Relaxed structures from a DFT study of these cases:
- HfCl4 adsorbed on a full inhibitor layer of benzotriazole (bound by benzotriazole → C6H4N3* + ½ H2; 4.7 per nm²) on bare Cu(111)
- the reaction HfCl4 → HfCl3* + Cl* at a full inhibitor layer of benzotriazole (bound by benzotriazole → C6H4N3* + ½ H2; 4.7 per nm²) on bare Cu(111)
- HfCl4 adsorbed on a full inhibitor layer of benzotriazole (bound by benzotriazole → C6H4N3* + ½ H2; 4.7 per nm²), less one molecule per cell, on bare Cu(111)
- the reaction HfCl4 → HfCl3* + Cl* at a full inhibitor layer of benzotriazole (bound by benzotriazole → C6H4N3* + ½ H2; 4.7 per nm²), less one molecule per cell, on bare Cu(111)

They can include metastable forms and reference structures, such as a clean host or a free molecule. Learned potentials proposed many of the starting structures, and made any amorphous part.

A slab (C36Cl4Cu108H24HfN18), relaxed in r2SCAN+rVV10 with the first 54 atoms held:
191
Lattice="13.0813 0 0 -6.5407 11.3288 0 0 0 30" pbc="T T F"
Cu 2.907 0 6
Cu 7.267 0 6
Cu 11.628 0 6
Cu 0.727 1.259 6
Cu 5.087 1.259 6
Cu 9.448 1.259 6
Cu -1.454 2.518 6
Cu 2.907 2.518 6
Cu 7.267 2.518 6
Cu 0.727 3.776 6
Cu 5.087 3.776 6
Cu 9.448 3.776 6
Cu -1.454 5.035 6
Cu 2.907 5.035 6
Cu 7.267 5.035 6
Cu -3.634 6.294 6
Cu 0.727 6.294 6
Cu 5.087 6.294 6
Cu -1.454 7.553 6
Cu 2.907 7.553 6
Cu 7.267 7.553 6
Cu -3.634 8.811 6
Cu 0.727 8.811 6
Cu 5.087 8.811 6
Cu -5.814 10.07 6
Cu -1.453 10.07 6
Cu 2.907 10.07 6
Cu 1.454 0 8.056
Cu 5.814 0 8.056
Cu 10.174 0 8.056
Cu -0.727 1.259 8.056
Cu 3.634 1.259 8.056
Cu 7.994 1.259 8.056
Cu 1.454 2.518 8.056
Cu 5.814 2.518 8.056
Cu 10.174 2.518 8.056
Cu -0.727 3.776 8.056
Cu 3.634 3.776 8.056
Cu 7.994 3.776 8.056
Cu -2.907 5.035 8.056
Cu 1.454 5.035 8.056
Cu 5.814 5.035 8.056
Cu -0.727 6.294 8.056
Cu 3.634 6.294 8.056
Cu 7.994 6.294 8.056
Cu -2.907 7.553 8.056
Cu 1.454 7.553 8.056
Cu 5.814 7.553 8.056
Cu -5.087 8.811 8.056
Cu -0.727 8.811 8.056
Cu 3.634 8.811 8.056
Cu -2.907 10.07 8.056
Cu 1.454 10.07 8.056
Cu 5.814 10.07 8.056
Cu 0.004 0.001 10.076
Cu 4.344 0.003 10.107
Cu 6.517 1.228 10.12
Cu 10.879 1.248 10.078
Cu 2.177 1.259 10.148
Cu 0.002 2.493 10.095
Cu 8.706 2.508 10.089
Cu 2.195 3.771 10.105
Cu 6.528 3.766 10.069
Cu 10.897 3.772 10.11
Cu -0.026 5.015 10.113
Cu 8.75 5.026 10.132
Cu 2.164 6.278 10.058
Cu 6.513 6.3 10.122
Cu -0.014 7.54 10.09
Cu 4.351 7.516 10.106
Cu 8.72 7.51 10.105
Cu -2.188 8.777 10.082
Cu 2.173 8.806 10.128
Cu 6.535 8.792 10.06
Cu -4.366 10.054 10.084
Cu -0.013 10.064 10.107
Cu 4.332 10.055 10.067
Cu 2.147 11.31 10.106
Cu 4.348 2.516 10.172
Cu 4.376 5.026 10.155
Cu -2.191 6.261 10.206
Cu 7.293 5.055 12.05
Cu 9.433 1.22 12.091
Cu 7.254 2.496 12.065
Cu 11.618 2.461 12.08
Cu 9.37 3.713 12.149
Cu 0.717 3.758 12.076
Cu 2.876 5.038 12.096
Cu 0.687 6.279 12.089
Cu 2.872 7.558 12.096
Cu 7.232 7.597 12.098
Cu -3.633 8.8 12.071
Cu 0.707 8.786 12.119
Cu 5.069 8.827 12.064
Cu -1.481 10.023 12.082
Cu 7.222 10.059 12.061
Cu -3.669 11.281 12.136
Cu 5.072 11.303 12.056
Cu 0.647 1.178 12.181
Cu 5.034 1.175 12.179
Cu 2.906 2.562 12.22
Cu 5.146 3.84 12.185
Cu -1.444 7.545 12.171
Cu 2.946 10.049 12.166
Cu 0.66 11.293 12.213
Cu -1.407 4.998 12.274
Cu -3.597 6.283 12.328
Cu 5.159 6.345 12.288
N 3.011 6.142 13.729
N 10.087 3.474 13.943
N 7.823 7.759 13.923
N 1.099 1.572 14.031
N 5.723 3.096 13.965
N -1.813 4.149 14.047
N 2.673 10.844 13.994
N 5.341 1.82 14.062
N 2.112 2.48 14.06
N 4.247 6.416 14.222
N 8.959 7.062 14.181
N 1.368 10.962 14.197
Cl -3.145 10.503 14.436
Cl -0.62 8.431 14.491
N 2.027 6.344 14.589
H 5.422 10.72 14.799
H 6.917 5.505 14.931
N 7.334 8.4 14.951
N 9.69 2.932 15.064
N 0.683 1.21 15.208
C 6.301 3.444 15.15
C 3.286 10.798 15.209
N 5.624 1.325 15.255
C -1.443 4.034 15.347
C 2.341 2.725 15.376
H 3.885 4.238 15.48
C 4.03 6.808 15.505
C -3.875 7.273 15.502
C 4.638 10.761 15.545
N 1.082 10.925 15.497
C 6.863 4.644 15.587
H 0.374 5.192 15.556
C 2.628 6.757 15.726
Hf -1.095 10.494 15.866
C 6.225 2.314 15.983
C 10.629 3.277 15.986
C 3.213 3.597 16.031
H -2.048 6.226 16.002
C 8.172 8.112 15.983
C 1.44 1.91 16.099
C -0.387 4.61 16.061
C 2.267 10.858 16.18
C -2.868 6.825 16.36
H 5.959 7.186 16.416
C 4.894 7.141 16.558
C 7.329 4.668 16.884
C 4.932 10.82 16.887
C 2.064 7.043 16.974
H 0.993 7.015 17.112
H 5.971 10.837 17.186
C 6.689 2.348 17.299
H 7.779 5.573 17.276
C 8.103 8.491 17.329
C 10.656 3.071 17.371
C 3.17 3.611 17.409
C -0.407 4.438 17.428
Cl 4.023 0.06 17.529
C 1.412 1.93 17.496
C 2.58 10.896 17.542
C 7.234 3.541 17.727
C -2.953 7.196 17.685
H 7.308 9.135 17.681
Cl -0.233 9.24 17.711
C 4.325 7.41 17.781
H 9.888 2.482 17.855
H 3.833 4.279 17.947
C 3.921 10.882 17.867
H 0.721 1.306 18.048
H 6.595 1.495 17.959
H 0.378 4.882 18.026
C 2.927 7.37 17.99
C 2.285 2.783 18.133
C -1.406 3.673 18.073
C -3.995 8.015 18.169
H 1.811 10.931 18.3
H -2.182 6.865 18.369
H 4.972 7.667 18.612
H 7.602 3.622 18.742
H 4.207 10.925 18.911
H 2.532 7.609 18.97
H 2.299 2.824 19.216
H -1.358 3.56 19.15
H -4.001 8.294 19.215
